Relaxed structures from a DFT study of the step HfCl4 → HfCl3* + Cl* on bare Ge(100), with buckled dimers (p(2×2))

They can include metastable forms, forms that only their symmetry keeps from distorting, and reference structures, such as a clean host or a free molecule. Many lattices were held, and may come from another functional. Learned potentials proposed many of the starting structures, and made any amorphous part.

A slab (4 Cl, 56 Ge, 16 H and 1 Hf atoms), relaxed in r2SCAN+rVV10 with the first 32 atoms held:
77
Lattice="11.3135 0 0 0 11.3135 0 0 0 23" pbc="T T F"
H 3.683 0.842 4.757
H 9.322 0.855 4.75
H 4.815 1.974 4.757
H 10.459 1.992 4.75
H 0.855 3.665 4.75
H 6.498 3.683 4.757
H 1.992 4.802 4.75
H 7.63 4.815 4.757
H 3.665 6.511 4.75
H 9.34 6.498 4.757
H 4.802 7.648 4.75
H 10.472 7.63 4.757
H 0.842 9.34 4.757
H 6.511 9.322 4.75
H 1.974 10.472 4.757
H 7.648 10.459 4.75
Ge 2.828 0 5.688
Ge 8.485 0 5.688
Ge 0 2.828 5.688
Ge 5.657 2.828 5.688
Ge 2.828 5.657 5.688
Ge 8.485 5.657 5.688
Ge 0 8.485 5.688
Ge 5.657 8.485 5.688
Ge 1.414 1.414 7.102
Ge 7.071 1.414 7.102
Ge 4.243 4.243 7.102
Ge 9.899 4.243 7.102
Ge 1.414 7.071 7.102
Ge 7.071 7.071 7.102
Ge 4.243 9.899 7.102
Ge 9.899 9.899 7.102
Ge 11.304 0.01 8.508
Ge 8.522 2.788 8.51
Ge 2.786 2.869 8.518
Ge 0.016 5.644 8.516
Ge 5.641 5.672 8.505
Ge 2.864 8.444 8.518
Ge 8.452 8.52 8.518
Ge 5.669 11.306 8.515
Ge 4.232 1.438 9.845
Ge 7.084 4.236 9.823
Ge 1.431 9.893 9.844
Ge 9.896 7.091 9.851
Ge 9.921 1.397 10.005
Ge 1.396 4.258 10.029
Ge 4.258 7.045 10.018
Ge 7.053 9.911 10.014
Ge 2.843 0.003 11.227
Ge 5.664 2.848 11.227
Ge 8.516 5.617 11.2
Ge 0.052 8.454 11.237
Ge 8.463 0.024 11.463
Ge 11.3 2.818 11.48
Ge 2.826 5.664 11.492
Ge 5.634 8.502 11.476
Ge 7.143 6.991 12.744
Ge 1.577 1.426 12.776
Ge 7.083 1.578 12.818
Ge 4.171 4.063 12.843
Ge 9.727 4.202 12.797
Ge 1.453 7.235 12.834
Ge 9.901 9.763 12.753
Ge 4.068 9.856 12.851
Ge 4.944 0.693 13.61
Ge 6.334 4.86 13.651
Ge 0.7 10.642 13.762
Ge 10.848 6.105 13.877
Ge 9.001 7.805 14.133
Ge 3.222 2.361 14.461
Ge 8.087 3.223 14.458
Ge 2.415 8.861 14.521
Hf 9.377 9.866 15.726
Cl 11.102 0.269 15.925
Cl 0.059 5.557 15.943
Cl 7.301 10.836 15.931
Cl 9.798 8.716 17.661

A slab (4 Cl, 56 Ge, 16 H and 1 Hf atoms), relaxed in rev-vdW-DF2 with the first 32 atoms held:
77
Lattice="11.3135 0 0 0 11.3135 0 0 0 23" pbc="T T F"
H 3.683 0.842 4.757
H 9.322 0.855 4.75
H 4.815 1.974 4.757
H 10.459 1.992 4.75
H 0.855 3.665 4.75
H 6.498 3.683 4.757
H 1.992 4.802 4.75
H 7.63 4.815 4.757
H 3.665 6.511 4.75
H 9.34 6.498 4.757
H 4.802 7.648 4.75
H 10.472 7.63 4.757
H 0.842 9.34 4.757
H 6.511 9.322 4.75
H 1.974 10.472 4.757
H 7.648 10.459 4.75
Ge 2.828 0 5.688
Ge 8.485 0 5.688
Ge 0 2.828 5.688
Ge 5.657 2.828 5.688
Ge 2.828 5.657 5.688
Ge 8.485 5.657 5.688
Ge 0 8.485 5.688
Ge 5.657 8.485 5.688
Ge 1.414 1.414 7.102
Ge 7.071 1.414 7.102
Ge 4.243 4.243 7.102
Ge 9.899 4.243 7.102
Ge 1.414 7.071 7.102
Ge 7.071 7.071 7.102
Ge 4.243 9.899 7.102
Ge 9.899 9.899 7.102
Ge 5.662 0.003 8.548
Ge 11.311 0.004 8.546
Ge 5.645 5.668 8.542
Ge 8.519 2.785 8.552
Ge 2.782 2.876 8.566
Ge 0.011 5.652 8.554
Ge 2.869 8.435 8.56
Ge 8.45 8.524 8.567
Ge 4.257 1.465 9.935
Ge 7.1 4.255 9.909
Ge 9.915 7.11 9.944
Ge 1.457 9.906 9.924
Ge 9.922 1.387 10.069
Ge 1.381 4.266 10.104
Ge 4.266 7.037 10.093
Ge 7.034 9.918 10.081
Ge 2.888 0 11.347
Ge 8.537 5.626 11.329
Ge 5.683 2.879 11.376
Ge 0.087 8.473 11.381
Ge 8.446 0.029 11.561
Ge 11.29 2.811 11.578
Ge 2.818 5.666 11.602
Ge 5.626 8.503 11.587
Ge 1.56 1.393 12.89
Ge 7.117 6.965 12.884
Ge 9.802 9.695 12.878
Ge 7.096 1.579 12.991
Ge 4.088 4.025 13.018
Ge 9.709 4.16 12.957
Ge 1.469 7.233 13.027
Ge 4.05 9.814 13.033
Ge 4.922 0.685 13.791
Ge 6.292 4.81 13.832
Ge 0.632 10.592 13.882
Ge 10.83 6.086 14.039
Ge 8.944 7.773 14.378
Ge 3.13 2.337 14.699
Ge 8.11 3.187 14.715
Ge 2.4 8.849 14.788
Hf 9.5 9.971 15.799
Cl 10.911 0.647 15.893
Cl 0.086 5.49 16.112
Cl 7.369 10.804 16.179
Cl 10.296 8.846 17.645

A slab (4 Cl, 56 Ge, 16 H and 1 Hf atoms), relaxed in PBEsol with the first 32 atoms held:
77
Lattice="11.3135 0 0 0 11.3135 0 0 0 23" pbc="T T F"
H 3.683 0.842 4.757
H 9.322 0.855 4.75
H 4.815 1.974 4.757
H 10.459 1.992 4.75
H 0.855 3.665 4.75
H 6.498 3.683 4.757
H 1.992 4.802 4.75
H 7.63 4.815 4.757
H 3.665 6.511 4.75
H 9.34 6.498 4.757
H 4.802 7.648 4.75
H 10.472 7.63 4.757
H 0.842 9.34 4.757
H 6.511 9.322 4.75
H 1.974 10.472 4.757
H 7.648 10.459 4.75
Ge 2.828 0 5.688
Ge 8.485 0 5.688
Ge 0 2.828 5.688
Ge 5.657 2.828 5.688
Ge 2.828 5.657 5.688
Ge 8.485 5.657 5.688
Ge 0 8.485 5.688
Ge 5.657 8.485 5.688
Ge 1.414 1.414 7.102
Ge 7.071 1.414 7.102
Ge 4.243 4.243 7.102
Ge 9.899 4.243 7.102
Ge 1.414 7.071 7.102
Ge 7.071 7.071 7.102
Ge 4.243 9.899 7.102
Ge 9.899 9.899 7.102
Ge 11.308 0.007 8.52
Ge 8.523 2.785 8.523
Ge 2.782 2.873 8.529
Ge 0.013 5.649 8.526
Ge 5.642 5.671 8.514
Ge 2.866 8.44 8.531
Ge 8.449 8.524 8.531
Ge 5.665 11.311 8.525
Ge 7.098 4.249 9.847
Ge 4.239 1.453 9.87
Ge 9.905 7.105 9.877
Ge 1.442 9.897 9.871
Ge 9.924 1.392 10.025
Ge 1.388 4.259 10.047
Ge 4.261 7.04 10.037
Ge 7.048 9.915 10.033
Ge 8.528 5.63 11.241
Ge 2.858 0.007 11.267
Ge 5.674 2.864 11.266
Ge 0.062 8.463 11.287
Ge 8.461 0.024 11.492
Ge 11.296 2.818 11.508
Ge 2.82 5.661 11.516
Ge 5.632 8.501 11.502
Ge 1.571 1.421 12.813
Ge 9.714 4.188 12.843
Ge 7.134 6.984 12.783
Ge 9.861 9.734 12.799
Ge 7.09 1.581 12.86
Ge 4.134 4.038 12.884
Ge 1.46 7.23 12.888
Ge 4.055 9.831 12.897
Ge 4.924 0.694 13.622
Ge 6.325 4.822 13.663
Ge 0.694 10.605 13.776
Ge 10.838 6.1 13.921
Ge 8.982 7.785 14.213
Ge 3.204 2.343 14.522
Ge 8.085 3.212 14.524
Ge 2.407 8.853 14.584
Hf 9.448 9.893 15.734
Cl 7.419 10.951 15.903
Cl 11.218 0.224 15.994
Cl 0.031 5.571 16.001
Cl 9.769 8.747 17.69
